Relaxed crystal structures

Rh3TeBr7 (P3m1), relaxed in r2SCAN+rVV10:
{"group": "P3m1", "cell": {"a": 7.408, "c": 5.971}, "sites": [["Rh", "3d", 0.1669, 0.8331, 0], ["Te", "1a", 0, 0, 0.2369], ["Br", "1b", "1/3", "2/3", 0.7377], ["Br", "3d", 0.4926, 0.5074, 0.226], ["Br", "3d", 0.8402, 0.1598, 0.7719]]}

IrTeBr (C2/m), relaxed in r2SCAN+rVV10:
{"group": "C2/m", "cell": {"a": 13.8, "b": 3.792, "c": 6.837, "beta": 121.82}, "sites": [["Ir", "4i", 0.2476, 0, 0.7515], ["Te", "4i", 0.3636, 0, 0.1971], ["Br", "4i", 0.1308, 0, 0.2962]]}

RhTeBr (C2/m), relaxed in r2SCAN+rVV10:
{"group": "C2/m", "cell": {"a": 13.937, "b": 3.728, "c": 6.8, "beta": 121.67}, "sites": [["Rh", "4i", 0.249, 0, 0.75], ["Te", "4i", 0.3617, 0, 0.1954], ["Br", "4i", 0.1271, 0, 0.294]]}

TlIrTeBr2 (C2/m), relaxed in r2SCAN+rVV10:
{"group": "C2/m", "cell": {"a": 12.908, "b": 3.909, "c": 11.545, "beta": 109.26}, "sites": [["Tl", "4i", 0.5809, 0, 0.3822], ["Ir", "4i", 0.2628, 0, 0.8617], ["Te", "4i", 0.3521, 0, 0.0972], ["Br", "4i", 0.1093, 0, 0.1663], ["Br", "4i", 0.1532, 0, 0.6244]]}

Ir3TeBr7 (P3m1), relaxed in r2SCAN+rVV10:
{"group": "P3m1", "cell": {"a": 7.487, "c": 5.993}, "sites": [["Ir", "3d", 0.1665, 0.8335, 0], ["Te", "1a", 0, 0, 0.2355], ["Br", "1b", "1/3", "2/3", 0.7414], ["Br", "3d", 0.4907, 0.5093, 0.2211], ["Br", "3d", 0.8413, 0.1587, 0.7746]]}

AuIrTeBr2 (P21/m), relaxed in r2SCAN+rVV10:
{"group": "P2_1/m", "cell": {"a": 8.19, "b": 3.852, "c": 8.821, "beta": 90.04}, "sites": [["Au", "2e", 0.4461, 0.25, 0.8729], ["Ir", "2e", 0.9225, 0.25, 0.8246], ["Te", "2e", 0.1703, 0.25, 0.0048], ["Br", "2e", -0.0454, 0.25, 0.3364], ["Br", "2e", 0.6559, 0.25, 0.6704]]}

AuIrTeBr2 (C2/m), relaxed in r2SCAN+rVV10:
{"group": "C2/m", "cell": {"a": 19.024, "b": 3.818, "c": 8.44, "beta": 114.2}, "sites": [["Au", "4i", 0.1896, 0, 0.3847], ["Ir", "4i", 0.1614, 0, 0.8366], ["Te", "4i", 0.2494, 0, 0.1648], ["Br", "4i", 0.4262, 0, 0.1343], ["Br", "4i", 0.0914, 0, 0.5063]]}

AuRhTeBr2 (P21/m), relaxed in r2SCAN+rVV10:
{"group": "P2_1/m", "cell": {"a": 8.493, "b": 3.784, "c": 8.962, "beta": 110.26}, "sites": [["Au", "2e", 0.3942, 0.25, 0.876], ["Rh", "2e", 0.8519, 0.25, 0.8171], ["Te", "2e", 0.1639, 0.25, 0.9969], ["Br", "2e", 0.1017, 0.25, 0.3627], ["Br", "2e", 0.5353, 0.25, 0.6776]]}

TlRhTeBr2 (C2/m), relaxed in r2SCAN+rVV10:
{"group": "C2/m", "cell": {"a": 12.891, "b": 3.872, "c": 11.548, "beta": 108.39}, "sites": [["Tl", "4i", 0.5809, 0, 0.3846], ["Rh", "4i", 0.264, 0, 0.8612], ["Te", "4i", 0.3506, 0, 0.0942], ["Br", "4i", 0.1062, 0, 0.1668], ["Br", "4i", 0.1533, 0, 0.6252]]}

Ir3TeBr7 (R3m), relaxed in r2SCAN+rVV10:
{"group": "R3m", "cell": {"a": 7.482, "c": 18.001}, "sites": [["Ir", "9b", 0.8336, 0.1664, 0], ["Te", "3a", 0, 0, 0.0782], ["Br", "3a", 0, 0, 0.5792], ["Br", "9b", 0.5101, 0.4899, 0.0738], ["Br", "9b", 0.1576, 0.8424, 0.9246]]}

Ir3TeBr7 (P3m1), relaxed in r2SCAN:
{"group": "P3m1", "cell": {"a": 7.543, "c": 6.324}, "sites": [["Ir", "3d", 0.1662, 0.8338, 0], ["Te", "1a", 0, 0, 0.2223], ["Br", "1b", "1/3", "2/3", 0.7547], ["Br", "3d", 0.4892, 0.5108, 0.2092], ["Br", "3d", 0.8432, 0.1568, 0.7864]]}

Ir3TeI3Br4 (P3m1), relaxed in r2SCAN:
{"group": "P3m1", "cell": {"a": 7.735, "c": 6.398}, "sites": [["Ir", "3d", 0.1633, 0.8367, 0], ["Te", "1a", 0, 0, 0.2134], ["Br", "1b", "1/3", "2/3", 0.7705], ["I", "3d", 0.4946, 0.5054, 0.2223], ["Br", "3d", 0.846, 0.154, 0.7807]]}

Ir3TeIBr6 (R3m), relaxed in r2SCAN+rVV10:
{"group": "R3m", "cell": {"a": 7.565, "c": 18.21}, "sites": [["Ir", "9b", 0.8344, 0.1656, 0], ["Te", "3a", 0, 0, 0.0794], ["I", "3a", 0, 0, 0.5736], ["Br", "9b", 0.5115, 0.4885, 0.0721], ["Br", "9b", 0.1557, 0.8443, 0.9266]]}

Ir3TeBr7 (Cm), relaxed in r2SCAN+rVV10:
{"group": "Cm", "cell": {"a": 12.971, "b": 7.504, "c": 8.828, "beta": 138.06}, "sites": [["Ir", "2a", 0.1665, 0, 0], ["Ir", "4b", 0.9172, 0.2492, 0.0004], ["Te", "2a", 0.1208, 0, 0.238], ["Br", "2a", 0.1994, 0, 0.7367], ["Br", "2a", 0.6037, 0, 0.2231], ["Br", "4b", 0.8691, 0.2653, 0.2254], ["Br", "2a", 0.7267, 0, 0.7722], ["Br", "4b", 0.9628, 0.2363, 0.77]]}

Ir3TeBr7 (Cm), relaxed in r2SCAN+rVV10:
{"group": "Cm", "cell": {"a": 12.996, "b": 7.471, "c": 6.335, "beta": 109.72}, "sites": [["Ir", "2a", 0.1665, 0, 0], ["Ir", "4b", 0.9171, 0.2495, 0.0003], ["Te", "2a", 0.0392, 0, 0.2357], ["Br", "2a", 0.2907, 0, 0.7401], ["Br", "2a", 0.526, 0, 0.2266], ["Br", "4b", 0.7917, 0.2639, 0.2218], ["Br", "2a", 0.8062, 0, 0.7691], ["Br", "4b", 0.0418, 0.2378, 0.7736]]}
